Relaxed structures from a DFT study of interstitial C at the perfect 60° dislocation in Si (Fd-3m)

They can include metastable forms and reference structures, such as a clean host or a free molecule. Learned potentials proposed many of the starting structures, and made any amorphous part.

The defect in the dipole's cell (CSi576), relaxed in r2SCAN:
577
Lattice="18.2425 -18.9558 -1.0481 21.6862 18.9558 0.6063 0 0 15.3992" pbc="T T T"
Si 23.792 -0.397 -0.174
Si 25.918 0.465 -0.199
Si 17.615 -2.759 -0.062
Si 19.833 -16.198 0.013
Si 22.116 -15.397 0.024
Si 20.045 -6.718 0.05
Si 22.255 -5.917 0.048
Si 15.468 -3.599 0.008
Si 22.093 -3.553 -0.037
Si 24.297 -2.725 -0.017
Si 15.502 -15.428 0.074
Si 15.647 -13.078 0.139
Si 22.28 -13.027 0.072
Si 24.552 -12.258 0.111
Si 17.851 -12.247 0.092
Si 17.892 -9.887 0.108
Si 24.597 -9.86 0.107
Si 20.102 -9.08 0.083
Si 13.496 -6.839 0.146
Si 26.844 -6.617 0.115
Si 15.635 -5.952 0.088
Si 11.296 -3.187 0.142
Si 29.084 -3.229 0.117
Si 13.539 -9.157 0.177
Si 26.851 -9.05 0.163
Si 29.093 -5.708 0.175
Si 11.339 -9.891 0.343
Si 10.889 -0.939 0.33
Si 31.558 -2.614 0.371
Si 9.126 -6.154 0.479
Si 38.817 -0.425 0.522
Si 6.913 -6.801 0.599
Si 9.142 -3.867 0.586
Si 32.389 -0.35 0.585
Si 34.62 0.392 0.586
Si 34.972 2.742 0.739
Si 4.994 -2.751 0.755
Si 30.818 3.821 0.91
Si 33.029 6.759 0.885
Si 5.441 -0.414 0.97
Si 7.713 0.31 1.038
Si 1.163 0.413 0.977
Si 30.813 6.11 1.001
Si 8.4 2.623 1.133
Si 28.598 9.847 1.131
Si 28.687 3.029 1.219
Si 10.836 3.297 1.34
Si 10.838 5.754 1.294
Si 26.45 6.768 1.296
Si 13.083 9.075 1.312
Si 26.406 9.096 1.285
Si 24.305 13.059 1.344
Si 29.125 0.729 1.428
Si 17.668 5.917 1.427
Si 24.288 5.936 1.383
Si 13.088 6.647 1.356
Si 19.88 6.712 1.422
Si 19.833 9.075 1.396
Si 15.341 9.87 1.373
Si 22.046 9.876 1.369
Si 22.097 12.235 1.393
Si 15.391 12.265 1.376
Si 17.667 13.025 1.415
Si 24.462 15.412 1.418
Si 15.61 2.73 1.49
Si 22.291 2.751 1.526
Si 17.817 3.551 1.506
Si 24.439 3.589 1.458
Si 17.841 15.392 1.47
Si 20.128 16.19 1.48
Si 13.962 -0.457 1.675
Si 20.508 -0.411 1.724
Si 16.098 0.391 1.66
Si 22.678 0.409 1.729
Si 27.116 -0.315 1.777
Si 18.745 -3.566 1.879
Si 25.525 -3.498 1.939
Si 14.368 -2.808 1.927
Si 20.927 -2.756 1.867
Si 16.542 -16.231 1.98
Si 18.774 -15.395 1.953
Si 18.938 -13.035 2.006
Si 21.174 -12.233 1.999
Si 21.22 -9.865 2.007
Si 16.796 -9.097 2.038
Si 23.457 -9.074 2.023
Si 16.734 -6.744 2.013
Si 23.413 -6.695 1.984
Si 18.917 -5.926 1.967
Si 25.647 -5.878 2.021
Si 12.359 -3.914 2.047
Si 27.766 -2.614 2.003
Si 14.586 -12.262 2.072
Si 14.614 -9.926 2.098
Si 27.972 -9.904 2.108
Si 30.226 -6.59 2.128
Si 12.431 -6.196 2.124
Si 10.234 -9.172 2.305
Si 32.523 -5.873 2.252
Si 32.653 -3.49 2.299
Si 10.227 -6.872 2.366
Si 35.008 -2.758 2.362
Si 31.285 0.682 2.394
Si 5.866 -5.975 2.546
Si 8.124 -2.958 2.546
Si 35.589 -0.44 2.496
Si 37.833 0.382 2.486
Si 5.939 -3.647 2.647
Si 33.984 3.616 2.685
Si 10.841 -0.905 2.773
Si 31.782 2.941 2.787
Si 34.067 5.945 2.782
Si 2.202 -0.4 2.904
Si 4.488 0.405 2.939
Si 8.566 -0.674 2.958
Si 4.959 2.744 2.997
Si 29.719 6.813 2.97
Si 29.696 9.117 3.031
Si 7.302 3.471 3.061
Si 7.421 5.865 3.093
Si 27.565 5.989 3.194
Si 9.707 6.613 3.195
Si 11.959 9.925 3.215
Si 25.315 9.912 3.203
Si 25.349 12.242 3.249
Si 12.14 2.629 3.319
Si 27.667 3.646 3.266
Si 14.277 5.886 3.301
Si 16.512 6.698 3.338
Si 23.183 6.729 3.305
Si 16.478 9.078 3.306
Si 23.134 9.081 3.286
Si 18.718 9.863 3.321
Si 18.774 12.231 3.336
Si 21.016 13.03 3.329
Si 25.549 2.791 3.39
Si 14.383 3.501 3.378
Si 21.158 3.561 3.431
Si 20.998 5.919 3.352
Si 21.197 15.39 3.393
Si 23.441 16.218 3.372
Si 12.676 0.308 3.501
Si 18.976 2.752 3.452
Si 17.201 -0.422 3.629
Si 19.36 0.405 3.619
Si 23.881 -0.395 3.679
Si 26.04 0.48 3.695
Si 22.094 -3.553 3.813
Si 17.624 -2.764 3.794
Si 24.308 -2.738 3.835
Si 19.836 -16.196 3.868
Si 15.487 -15.43 3.913
Si 22.115 -15.392 3.876
Si 22.277 -13.025 3.923
Si 17.848 -12.25 3.94
Si 20.101 -9.083 3.931
Si 20.044 -6.718 3.897
Si 15.636 -5.957 3.943
Si 22.256 -5.919 3.896
Si 15.479 -3.602 3.852
Si 11.217 -3.005 3.856
Si 15.639 -13.076 3.979
Si 24.548 -12.259 3.96
Si 17.89 -9.89 3.957
Si 24.593 -9.866 3.957
Si 26.848 -9.064 4.015
Si 26.836 -6.639 3.97
Si 29.089 -5.75 4.033
Si 29.078 -3.302 3.985
Si 13.543 -9.187 4.056
Si 13.51 -6.877 4.05
Si 11.338 -9.91 4.198
Si 31.522 -2.647 4.211
Si 9.134 -6.104 4.318
Si 32.151 -0.332 4.301
Si 6.921 -6.767 4.442
Si 9.133 -3.805 4.411
Si 38.847 -0.436 4.395
Si 34.47 0.404 4.368
Si 5.021 -2.754 4.621
Si 34.949 2.736 4.577
Si 33.018 6.738 4.741
Si 1.164 0.416 4.833
Si 30.806 3.781 4.777
Si 5.544 -0.427 4.861
Si 30.804 6.079 4.861
Si 7.885 0.288 4.976
Si 8.434 2.628 4.994
Si 28.6 9.88 4.977
Si 10.844 5.759 5.148
Si 26.434 6.821 5.088
Si 26.399 9.138 5.101
Si 10.852 3.306 5.199
Si 24.291 5.941 5.221
Si 13.092 6.649 5.207
Si 13.084 9.077 5.162
Si 19.832 9.076 5.246
Si 15.343 9.866 5.225
Si 22.045 9.88 5.217
Si 22.099 12.239 5.244
Si 15.394 12.257 5.231
Si 24.312 13.055 5.2
Si 15.593 2.73 5.335
Si 28.718 2.946 5.255
Si 24.438 3.589 5.302
Si 17.662 5.915 5.276
Si 19.875 6.711 5.271
Si 17.67 13.015 5.268
Si 17.847 15.379 5.326
Si 24.479 15.411 5.279
Si 20.131 16.183 5.332
Si 22.288 2.756 5.363
Si 17.806 3.547 5.353
Si 13.824 -0.503 5.495
Si 15.985 0.38 5.491
Si 22.683 0.412 5.543
Si 20.523 -0.412 5.552
Si 18.749 -3.57 5.732
Si 20.929 -2.758 5.716
Si 27.233 -0.321 5.668
Si 16.524 -16.233 5.823
Si 18.764 -15.402 5.802
Si 23.41 -6.7 5.836
Si 18.923 -5.929 5.819
Si 12.286 -3.745 5.809
Si 25.528 -3.503 5.794
Si 14.369 -2.811 5.764
Si 18.93 -13.04 5.857
Si 14.597 -12.278 5.928
Si 21.169 -12.238 5.851
Si 21.216 -9.869 5.859
Si 16.8 -9.096 5.89
Si 23.454 -9.079 5.874
Si 16.741 -6.742 5.864
Si 12.384 -6.07 5.939
Si 25.644 -5.884 5.875
Si 27.776 -2.636 5.858
Si 14.629 -9.953 5.958
Si 27.973 -9.906 5.961
Si 30.227 -6.603 5.988
Si 10.238 -9.152 6.145
Si 32.521 -5.872 6.1
Si 32.648 -3.486 6.143
Si 10.218 -6.849 6.206
Si 34.997 -2.758 6.202
Si 35.499 -0.425 6.289
Si 37.78 0.383 6.308
Si 31.383 0.649 6.269
Si 5.883 -5.969 6.406
Si 8.186 -2.956 6.421
Si 29.094 0.867 6.389
Si 5.984 -3.637 6.513
Si 34.008 3.62 6.541
Si 31.819 2.935 6.642
Si 34.077 5.946 6.635
Si 2.193 -0.402 6.74
Si 4.455 0.414 6.753
Si 4.96 2.748 6.84
Si 29.706 6.841 6.809
Si 8.769 -0.731 6.917
Si 7.304 3.484 6.903
Si 7.42 5.872 6.939
Si 29.699 9.14 6.872
Si 27.5 6.158 7.026
Si 9.707 6.615 7.046
Si 27.566 3.875 7.05
Si 23.186 6.736 7.146
Si 23.137 9.086 7.132
Si 11.961 9.918 7.071
Si 25.327 9.898 7.059
Si 25.364 12.236 7.102
Si 12.143 2.598 7.179
Si 25.544 2.797 7.227
Si 14.381 3.492 7.233
Si 14.274 5.879 7.155
Si 21.001 5.92 7.197
Si 16.509 6.693 7.191
Si 16.476 9.073 7.159
Si 18.716 9.858 7.173
Si 18.773 12.225 7.19
Si 21.013 13.023 7.181
Si 21.192 15.382 7.245
Si 23.43 16.216 7.216
Si 18.971 2.753 7.295
Si 21.154 3.561 7.272
Si 17.188 -0.42 7.436
Si 12.742 0.282 7.426
Si 19.355 0.403 7.436
Si 23.8 -0.397 7.502
Si 25.942 0.448 7.484
Si 17.613 -2.76 7.636
Si 19.836 -16.202 7.715
Si 22.118 -15.4 7.726
Si 22.253 -5.92 7.748
Si 15.466 -3.6 7.706
Si 22.093 -3.555 7.663
Si 24.3 -2.732 7.681
Si 15.49 -15.434 7.772
Si 15.638 -13.084 7.839
Si 22.279 -13.03 7.773
Si 17.844 -12.25 7.792
Si 24.55 -12.264 7.813
Si 17.888 -9.891 7.809
Si 24.594 -9.868 7.809
Si 20.099 -9.083 7.783
Si 13.495 -6.839 7.845
Si 20.043 -6.72 7.751
Si 26.838 -6.636 7.822
Si 15.635 -5.952 7.788
Si 29.087 -3.292 7.841
Si 11.296 -3.185 7.842
Si 13.538 -9.156 7.876
Si 26.848 -9.063 7.868
Si 29.092 -5.744 7.887
Si 11.339 -9.887 8.042
Si 10.889 -0.937 8.033
Si 31.538 -2.632 8.062
Si 9.126 -6.15 8.181
Si 38.821 -0.428 8.228
Si 32.231 -0.328 8.191
Si 34.512 0.395 8.241
Si 6.913 -6.797 8.302
Si 9.142 -3.863 8.287
Si 34.957 2.729 8.433
Si 4.996 -2.753 8.457
Si 30.795 3.838 8.593
Si 33.024 6.763 8.581
Si 5.446 -0.416 8.673
Si 7.716 0.31 8.74
Si 1.167 0.409 8.681
Si 30.808 6.122 8.696
Si 29.028 0.911 8.847
Si 8.402 2.622 8.835
Si 28.596 9.852 8.838
Si 28.626 3.164 8.954
Si 10.838 3.297 9.042
Si 10.838 5.753 8.996
Si 26.422 6.82 8.995
Si 13.083 9.074 9.017
Si 26.391 9.133 8.984
Si 24.309 13.052 9.044
Si 24.415 3.598 9.13
Si 17.668 5.917 9.127
Si 24.276 5.946 9.069
Si 13.089 6.646 9.059
Si 19.881 6.711 9.121
Si 19.835 9.073 9.096
Si 15.342 9.867 9.077
Si 22.047 9.875 9.068
Si 22.099 12.233 9.094
Si 15.391 12.261 9.082
Si 17.668 13.021 9.117
Si 24.466 15.406 9.119
Si 15.609 2.73 9.189
Si 22.271 2.756 9.21
Si 17.816 3.552 9.205
Si 17.84 15.388 9.174
Si 20.128 16.187 9.181
Si 13.963 -0.457 9.375
Si 20.484 -0.415 9.401
Si 27.151 -0.283 9.433
Si 16.098 0.392 9.36
Si 22.644 0.411 9.389
Si 18.768 -15.397 9.65
Si 18.741 -3.57 9.578
Si 25.532 -3.483 9.64
Si 14.368 -2.809 9.627
Si 20.922 -2.757 9.563
Si 16.533 -16.235 9.675
Si 18.936 -13.037 9.704
Si 21.173 -12.233 9.698
Si 21.221 -9.865 9.707
Si 16.791 -9.101 9.739
Si 23.457 -9.071 9.723
Si 16.731 -6.748 9.713
Si 23.416 -6.691 9.685
Si 18.914 -5.929 9.668
Si 25.648 -5.868 9.722
Si 12.36 -3.914 9.747
Si 27.774 -2.589 9.696
Si 14.574 -12.267 9.772
Si 14.608 -9.932 9.798
Si 27.972 -9.905 9.813
Si 30.224 -6.595 9.843
Si 12.431 -6.197 9.823
Si 10.233 -9.172 10.004
Si 32.519 -5.868 9.953
Si 32.641 -3.481 9.998
Si 31.147 0.704 10.001
Si 10.227 -6.872 10.067
Si 34.994 -2.756 10.057
Si 8.125 -2.957 10.248
Si 35.522 -0.428 10.155
Si 37.79 0.383 10.165
Si 5.866 -5.975 10.251
Si 5.94 -3.647 10.35
Si 33.96 3.606 10.371
Si 10.844 -0.905 10.477
Si 31.756 2.921 10.454
Si 34.053 5.934 10.477
Si 2.206 -0.404 10.605
Si 4.49 0.404 10.641
Si 8.568 -0.674 10.66
Si 4.961 2.744 10.698
Si 29.713 6.807 10.675
Si 29.698 9.112 10.735
Si 7.303 3.47 10.762
Si 7.422 5.864 10.795
Si 27.597 3.757 10.941
Si 27.528 6.068 10.901
Si 9.707 6.612 10.898
Si 11.959 9.922 10.923
Si 25.312 9.915 10.919
Si 12.143 2.628 11.021
Si 14.28 5.885 11.003
Si 16.515 6.697 11.041
Si 23.183 6.727 11.005
Si 16.48 9.077 11.009
Si 23.134 9.079 10.987
Si 18.72 9.861 11.023
Si 18.776 12.228 11.038
Si 25.348 12.244 10.957
Si 21.018 13.026 11.031
Si 25.508 2.821 11.058
Si 14.387 3.5 11.08
Si 21.157 3.561 11.13
Si 20.998 5.918 11.052
Si 21.198 15.386 11.094
Si 23.443 16.213 11.073
Si 12.68 0.307 11.203
Si 18.975 2.751 11.151
Si 17.204 -0.423 11.327
Si 23.806 -0.395 11.328
Si 19.365 0.403 11.316
Si 25.926 0.496 11.277
Si 22.092 -3.551 11.511
Si 17.622 -2.768 11.494
Si 24.299 -2.722 11.527
Si 19.832 -16.196 11.563
Si 15.477 -15.431 11.606
Si 22.112 -15.39 11.574
Si 22.277 -13.023 11.622
Si 17.846 -12.25 11.637
Si 20.101 -9.081 11.63
Si 20.045 -6.717 11.597
Si 15.629 -5.965 11.643
Si 22.255 -5.915 11.596
Si 15.477 -3.608 11.552
Si 11.219 -3.006 11.557
Si 15.638 -13.076 11.674
Si 24.548 -12.255 11.66
Si 17.89 -9.889 11.656
Si 24.594 -9.86 11.657
Si 26.847 -9.053 11.717
Si 13.502 -6.89 11.75
Si 26.838 -6.623 11.672
Si 29.085 -5.723 11.737
Si 29.071 -3.265 11.688
Si 13.528 -9.205 11.755
Si 11.32 -9.941 11.894
Si 31.504 -2.626 11.908
Si 32.075 -0.294 11.941
Si 9.135 -6.106 12.019
Si 34.424 0.411 12.043
Si 6.923 -6.771 12.144
Si 9.134 -3.806 12.112
Si 38.823 -0.431 12.075
Si 5.02 -2.754 12.322
Si 34.935 2.739 12.267
Si 32.985 6.698 12.438
Si 1.149 0.417 12.522
Si 30.739 3.677 12.453
Si 5.545 -0.427 12.562
Si 30.768 5.998 12.559
Si 7.886 0.289 12.677
Si 8.435 2.628 12.695
Si 28.6 9.874 12.682
Si 28.618 2.819 12.804
Si 10.845 5.758 12.849
Si 26.431 6.827 12.826
Si 26.398 9.142 12.823
Si 10.854 3.305 12.9
Si 24.289 5.941 12.925
Si 13.093 6.649 12.909
Si 13.085 9.076 12.866
Si 19.834 9.073 12.948
Si 15.342 9.87 12.926
Si 22.047 9.875 12.921
Si 22.1 12.235 12.946
Si 15.393 12.263 12.93
Si 24.312 13.053 12.907
Si 15.599 2.728 13.038
Si 24.432 3.591 13.004
Si 17.666 5.912 12.979
Si 19.879 6.708 12.975
Si 17.668 13.019 12.966
Si 17.842 15.385 13.019
Si 24.479 15.409 12.982
Si 20.126 16.185 13.027
Si 22.284 2.758 13.067
Si 17.813 3.544 13.057
Si 13.831 -0.505 13.197
Si 15.994 0.378 13.195
Si 22.687 0.416 13.245
C 28.514 1.039 13.215
Si 20.527 -0.408 13.256
Si 27.105 -0.108 13.255
Si 18.75 -3.567 13.432
Si 20.93 -2.754 13.416
Si 16.52 -16.23 13.517
Si 18.762 -15.398 13.498
Si 21.173 -12.23 13.55
Si 23.426 -6.673 13.535
Si 18.925 -5.925 13.518
Si 12.287 -3.75 13.509
Si 25.549 -3.431 13.49
Si 14.369 -2.814 13.464
Si 27.779 -2.461 13.522
Si 18.934 -13.036 13.554
Si 14.614 -12.261 13.625
Si 21.224 -9.858 13.557
Si 16.805 -9.089 13.588
Si 23.463 -9.06 13.573
Si 16.744 -6.737 13.563
Si 12.381 -6.076 13.639
Si 25.661 -5.831 13.571
Si 14.636 -9.941 13.657
Si 27.973 -9.9 13.659
Si 30.226 -6.587 13.684
Si 10.234 -9.166 13.843
Si 32.519 -5.856 13.797
Si 32.647 -3.465 13.836
Si 10.217 -6.86 13.904
Si 34.999 -2.75 13.899
Si 35.489 -0.418 13.968
Si 37.773 0.386 13.996
Si 31.754 0.705 14.045
Si 5.883 -5.969 14.105
Si 8.185 -2.957 14.121
Si 5.984 -3.637 14.213
Si 34.047 3.662 14.241
Si 31.856 3.006 14.341
Si 34.097 5.975 14.334
Si 2.183 -0.397 14.432
Si 4.449 0.417 14.448
Si 29.577 0.651 14.55
Si 4.958 2.75 14.538
Si 29.706 6.811 14.507
Si 8.769 -0.732 14.616
Si 7.302 3.486 14.601
Si 7.42 5.875 14.638
Si 29.698 9.116 14.57
Si 27.605 3.768 14.707
Si 27.522 6.074 14.729
Si 9.707 6.619 14.744
Si 23.14 9.081 14.838
Si 11.96 9.928 14.769
Si 25.329 9.895 14.776
Si 25.365 12.234 14.812
Si 12.145 2.597 14.879
Si 25.535 2.802 14.941
Si 14.383 3.49 14.933
Si 14.276 5.877 14.855
Si 21.006 5.917 14.904
Si 16.51 6.693 14.89
Si 23.192 6.729 14.856
Si 16.477 9.073 14.857
Si 18.716 9.86 14.872
Si 18.771 12.227 14.888
Si 21.012 13.025 14.88
Si 21.189 15.385 14.941
Si 23.426 16.22 14.914
Si 18.981 2.751 15.003
Si 21.165 3.557 14.984
Si 17.2 -0.418 15.143
Si 12.743 0.28 15.125
Si 19.372 0.403 15.149
